Relaxed surfaces of Hf2As3 (P4/nmm)

Miller indices refer to the conventional cell with roughly a = 3.7 Å, c = 13.2 Å. A slab's termination, or an adsorbate's site, needn't be the most stable one. Unless it was free, the lattice is the bulk crystal's, which may come from another functional.

A (001) slab (6 As and 4 Hf atoms), relaxed in r2SCAN+rVV10 with the first 2 atoms held:
10
Lattice="3.7272 0 0 0 3.7272 0 0 0 26.6584" pbc="T T F"
Hf 0 1.864 12.685
As 1.864 0 13.626
As 0 1.864 7.462
Hf 1.864 0 8.394
As 0 0 10.549
As 1.864 1.864 10.549
As 0 1.864 15.902
Hf 1.864 0 16.394
Hf 0 1.864 18.602
As 1.864 0 19.192
